Relaxed surfaces of Al2ZnGeN4 (Pmn21)

Miller indices refer to the conventional cell with roughly a = 6.3 Å, b = 5.5 Å, c = 5.1 Å. A slab's termination, or an adsorbate's site, needn't be the most stable one. Unless it was free, the lattice is the bulk crystal's, which may come from another functional.

A (010) slab (8 Al, 4 Ge, 16 N and 4 Zn atoms), relaxed in r2SCAN+rVV10:
32
Lattice="5.0889 0 0 0 6.307 0 0 0 23.009" pbc="T T F"
N 3.054 0 6.973
Zn 4.924 0 7.18
N 3.24 3.154 7.186
Ge 4.976 3.154 7.352
Al 2.58 1.514 7.815
Al 2.58 4.793 7.815
N 0.691 1.656 7.944
N 0.691 4.651 7.944
N 3.209 1.488 9.668
N 3.209 4.819 9.668
Al 5.087 1.57 9.758
Al 5.087 4.737 9.758
N 0.691 0 10.476
Ge 2.559 0 10.549
Zn 2.557 3.154 10.577
N 0.504 3.154 10.65
Zn 0.012 0 12.432
N 3.049 0 12.359
Ge 0.015 3.154 12.46
N 3.236 3.154 12.533
Al 2.543 1.584 13.252
N 0.665 1.665 13.341
N 0.665 4.642 13.341
Al 2.543 4.723 13.252
N 3.235 1.498 15.065
N 3.235 4.809 15.065
Al 0.035 1.639 15.194
Al 0.035 4.668 15.194
Ge 2.432 0 15.657
N 0.696 0 15.823
Zn 2.379 3.154 15.829
N 0.509 3.154 16.036

A (110) slab (12 Al, 6 Ge, 24 N and 6 Zn atoms), relaxed in r2SCAN+rVV10:
48
Lattice="5.0889 0 0 0 8.2987 0 0 0 25.5575" pbc="T T F"
N 0.541 1.818 7.016
Zn 2.438 1.673 7.13
N 3.227 8.228 7.345
Al 4.978 0.222 7.511
N 0.679 4.716 8.097
Ge 0.035 3.014 8.283
Al 2.451 4.673 8.289
N 3.247 3.045 8.416
N 0.686 7.609 8.906
Ge 2.548 7.688 8.936
Al 0.009 5.92 9.327
N 3.218 5.985 9.279
N 0.666 2.469 9.999
Al 2.55 2.324 10.059
N 3.04 0.529 10.358
Zn 0.009 0.593 10.403
Zn 2.542 5.324 11.115
N 0.495 5.352 11.096
N 3.209 3.431 11.44
Al 0.01 3.538 11.388
Al 2.548 8.262 12.091
N 0.662 8.215 12.195
Ge 5.087 6.506 12.463
N 3.223 6.568 12.551
N 0.679 2.84 13.007
Ge 2.542 2.901 13.095
N 3.206 1.192 13.362
Al 0.004 1.146 13.467
N 0.664 5.977 14.118
Al 2.555 5.869 14.169
Zn 5.087 4.083 14.442
N 3.039 4.055 14.462
Zn 2.553 0.516 15.155
N 0.496 0.58 15.199
Al 0.005 7.083 15.498
N 3.21 6.938 15.559
Al 2.553 3.487 16.23
N 0.673 3.422 16.279
Ge 0.003 1.72 16.621
N 3.231 1.798 16.652
N 0.703 6.363 17.142
Al 4.996 4.734 17.269
Ge 2.579 6.393 17.275
N 3.223 4.692 17.461
Al 2.433 0.887 18.046
N 0.683 1.179 18.213
Zn 4.983 7.734 18.427
N 3.085 7.589 18.542

A (100) slab (8 Al, 4 Ge, 16 N and 4 Zn atoms), relaxed in r2SCAN+rVV10 with the first 16 atoms held:
32
Lattice="5.0889 0 0 0 5.3935 0 0 0 25.0788" pbc="T T F"
N 3.201 3.558 10.124
Al 2.543 1.795 10.223
Al 5.087 3.598 10.228
N 0.657 1.836 10.327
Ge 5.08 0.93 11.802
N 3.217 1.031 11.802
N 0.492 4.535 11.802
Zn 2.542 4.492 11.802
N 0.657 1.836 13.277
Al 2.543 1.795 13.381
Al 5.087 3.598 13.376
N 3.201 3.558 13.48
N 3.036 0.859 14.955
Zn 5.087 0.901 14.955
N 0.672 4.363 14.955
Ge 2.536 4.463 14.955
N 0.675 1.795 6.898
Al 2.405 1.917 7.243
N 3.228 3.546 7.164
Al 5.016 3.359 7.267
Zn 0.013 0.88 8.552
N 3.049 0.852 8.636
N 0.68 4.362 8.639
Ge 2.548 4.461 8.614
N 3.215 3.558 16.435
Al 2.562 1.812 16.564
Al 0.003 3.592 16.572
N 0.686 1.856 16.669
Ge 4.96 0.742 17.87
Zn 2.453 4.622 17.981
N 3.239 1 18.074
N 0.547 4.518 18.085

A (230) slab (28 Al, 14 Ge, 56 N and 14 Zn atoms), relaxed in r2SCAN+rVV10:
112
Lattice="5.0889 0 0 0 21.7799 0 0 0 24.8798" pbc="T T F"
N 0.666 2.278 7.035
N 3.217 5.88 6.983
N 0.538 7.798 7.032
N 3.24 0.557 7.072
Zn 2.435 7.643 7.12
Al 2.449 2.167 7.241
Al 4.965 6.146 7.206
Ge 4.986 0.681 7.254
N 3.2 3.301 8.438
N 0.678 4.972 8.391
Ge 2.54 5.048 8.442
Al 5.077 3.261 8.518
Ge 0.033 8.734 8.507
N 3.237 14.02 8.536
N 3.071 19.486 8.495
Al 2.579 21.196 8.478
N 0.686 21.426 8.485
N 3.244 8.731 8.638
N 0.683 10.427 8.646
N 0.563 15.938 8.591
Zn 2.474 15.809 8.674
Zn 4.948 19.54 8.694
Al 2.457 10.368 8.819
Al 4.99 14.281 8.759
N 3.225 11.458 10.039
N 0.698 13.121 9.96
Ge 2.559 13.213 10.008
Al 2.576 18.612 10.01
N 3.197 0.372 10.072
Al 5.082 0.467 10.117
N 0.483 2.316 10.103
Zn 2.54 2.267 10.138
N 3.032 5.886 10.057
Zn 0 5.954 10.127
Al 2.545 7.716 10.114
N 0.66 7.858 10.086
Al 0.016 11.397 10.079
Ge 0.029 16.825 10.087
N 3.257 16.871 10.204
N 0.695 18.558 10.182
N 0.687 21.255 11.522
N 3.054 14.05 11.615
N 0.687 16.009 11.648
N 3.218 19.566 11.577
Ge 2.559 21.279 11.606
Ge 5.079 3.194 11.682
N 0.653 4.926 11.742
Al 2.541 4.994 11.651
N 3.205 8.532 11.683
Al 0.009 8.662 11.652
N 0.497 10.487 11.711
Zn 2.545 10.477 11.706
Zn 0.017 14.103 11.686
Al 2.571 15.893 11.661
Al 0.013 19.482 11.673
N 3.216 3.244 11.771
N 3.197 5.964 13.138
N 0.671 7.646 13.108
Zn 0.001 0.412 13.174
N 3.042 0.403 13.169
Al 2.553 2.228 13.227
N 0.661 2.358 13.196
Al 5.085 5.895 13.229
Ge 2.535 7.696 13.197
Al 2.557 13.188 13.207
N 3.231 16.661 13.231
Al 0.026 16.777 13.219
Zn 2.562 18.567 13.194
Ge 0.015 11.391 13.274
N 0.673 13.104 13.303
N 0.509 18.62 13.265
N 3.232 11.415 13.358
Zn 5.084 8.623 14.742
N 3.239 14.112 14.698
N 0.712 15.798 14.676
N 3.204 3.032 14.794
Al 0.001 3.174 14.766
Zn 2.544 4.936 14.753
N 0.487 5.004 14.823
N 3.028 8.574 14.777
Al 2.537 10.423 14.763
N 0.652 10.518 14.808
Ge 2.574 15.845 14.793
N 0.681 21.212 14.841
Al 2.56 21.273 14.801
Al 0.032 14.058 14.87
Ge 0.014 19.457 14.872
N 3.243 19.549 14.92
Al 5.001 0.522 16.061
Al 2.445 18.389 16.121
N 3.227 0.463 16.234
N 0.7 2.159 16.242
Zn 2.404 13.13 16.186
Zn 5.018 16.861 16.206
N 3.108 16.732 16.289
N 0.693 18.65 16.344
Ge 2.578 2.156 16.373
Ge 5.085 5.842 16.438
N 0.655 7.589 16.442
Al 2.532 7.629 16.362
N 3.23 11.244 16.395
Al 0.035 11.474 16.402
N 0.526 13.184 16.385
N 3.222 5.918 16.489
Al 4.993 8.723 17.639
Ge 2.441 10.209 17.626
Al 2.421 4.744 17.673
N 3.082 3.092 17.848
Zn 4.98 3.247 17.76
N 3.211 8.612 17.845
N 0.696 10.333 17.807
N 0.672 5.01 17.897

A (120) slab (20 Al, 10 Ge, 40 N and 10 Zn atoms), relaxed in r2SCAN+rVV10:
80
Lattice="5.0889 0 0 0 13.7187 0 0 0 25.8667" pbc="T T F"
N 3.243 1.169 7.049
Ge 4.989 1.276 7.242
N 0.671 2.883 7.196
Al 2.455 2.759 7.389
N 3.222 6.491 7.553
Al 4.973 6.724 7.804
N 0.555 8.38 7.849
Zn 2.466 8.254 7.915
N 3.067 11.888 8.15
N 0.686 0.1 8.347
Al 2.581 13.598 8.312
Zn 4.947 11.941 8.356
N 3.205 3.754 8.7
Al 5.081 3.706 8.778
N 0.684 5.416 8.848
Ge 2.548 5.5 8.909
Ge 0.02 9.085 9.438
N 3.248 9.106 9.57
Al 2.572 10.867 9.565
N 0.69 10.783 9.731
N 3.199 0.645 10
Al 5.085 0.745 10.066
N 0.486 2.579 10.24
Zn 2.544 2.535 10.269
N 3.035 6.135 10.615
Zn 0.001 6.186 10.69
Al 2.555 7.963 10.888
N 0.671 8.077 10.898
N 3.215 11.626 11.226
Al 0.011 11.549 11.308
N 0.687 13.312 11.347
Ge 2.557 13.338 11.427
Ge 5.084 3.273 11.912
N 3.221 3.312 11.998
Al 2.545 5.065 12.09
N 0.657 4.983 12.177
Al 0.009 8.673 12.539
N 3.212 8.551 12.558
Zn 2.553 10.47 12.726
N 0.505 10.479 12.796
Zn 0.009 0.349 13.141
N 3.049 0.34 13.071
Al 2.553 2.147 13.328
N 0.668 2.268 13.308
N 3.202 5.836 13.69
Al 0.001 5.754 13.777
N 0.676 7.507 13.869
Ge 2.539 7.546 13.954
Ge 0.013 11.2 14.44
N 3.232 11.226 14.52
N 0.671 12.912 14.641
Al 2.555 12.989 14.558
N 3.215 2.742 14.969
Al 0.011 2.856 14.979
Zn 2.545 4.634 15.177
N 0.49 4.685 15.251
N 3.031 8.24 15.627
Zn 5.088 8.284 15.598
Al 2.54 10.074 15.8
N 0.655 10.174 15.866
N 3.234 0.036 16.135
N 0.704 1.713 16.297
Al 0.028 13.671 16.302
Ge 2.565 1.734 16.429
Ge 0.003 5.319 16.958
N 3.229 5.403 17.019
Al 2.537 7.113 17.089
N 0.66 7.065 17.166
N 3.231 10.719 17.52
Zn 2.403 12.597 17.511
Al 0.036 10.94 17.554
N 0.523 12.65 17.717
N 3.1 2.44 18.017
Zn 5.01 2.565 17.952
Al 2.429 4.096 18.063
N 0.677 4.329 18.314
Al 5 8.06 18.477
Ge 2.445 9.543 18.625
N 3.216 7.936 18.671
N 0.698 9.65 18.818

A (210) slab (16 Al, 8 Ge, 32 N and 8 Zn atoms), relaxed in r2SCAN+rVV10:
64
Lattice="5.0889 0 0 0 12.4955 0 0 0 23.1513" pbc="T T F"
N 0.685 2.45 6.931
N 0.664 11.609 7.04
N 0.536 5.502 7.111
N 0.669 8.562 7.16
Al 2.396 2.34 7.27
Zn 2.429 5.45 7.255
Al 2.433 8.577 7.333
Ge 2.365 11.694 7.319
Zn 0.009 0.846 7.74
Al 0.04 3.889 7.829
N 3.232 10.165 7.759
N 3.088 0.737 7.939
Ge 0.039 7.011 7.918
Al 0.016 10.118 7.874
N 3.241 3.807 8
N 3.251 7.117 8.031
N 0.689 3.773 9.688
N 0.672 7.099 9.714
Al 2.548 0.77 9.814
Ge 2.541 3.858 9.762
Al 2.547 6.982 9.812
Zn 2.522 10.12 9.841
N 0.486 10.155 9.761
N 0.675 0.738 9.86
Al 0.026 2.318 10.641
N 3.227 2.333 10.559
Zn 0.026 5.422 10.641
Ge 0.008 11.716 10.647
N 3.063 5.391 10.663
N 3.209 8.48 10.748
Al 0.01 8.554 10.656
N 3.227 11.78 10.725
N 0.683 8.436 12.426
N 0.665 11.736 12.404
N 0.518 2.329 12.489
Zn 2.571 2.298 12.51
Al 2.57 5.403 12.51
Ge 2.553 8.5 12.504
Al 2.554 11.662 12.495
N 0.682 5.387 12.592
Al 0.002 0.738 13.34
Al 0.003 6.95 13.337
N 3.22 6.982 13.291
Zn 5.067 10.096 13.31
N 3.216 0.621 13.438
Ge 5.085 3.862 13.389
N 3.031 10.061 13.39
N 3.233 3.947 13.463
N 0.706 0.603 15.12
Ge 2.583 0.709 15.233
N 0.697 3.913 15.151
N 0.544 6.984 15.213
Al 2.585 3.831 15.322
Al 2.561 10.097 15.277
Zn 2.553 6.875 15.412
N 0.688 10.051 15.392
Ge 4.909 8.522 15.832
Al 4.977 11.639 15.818
Zn 4.973 2.27 15.896
Al 4.94 5.38 15.881
N 3.08 2.218 16.041
N 3.214 11.654 15.991
N 3.208 8.607 16.111
N 3.23 5.27 16.22
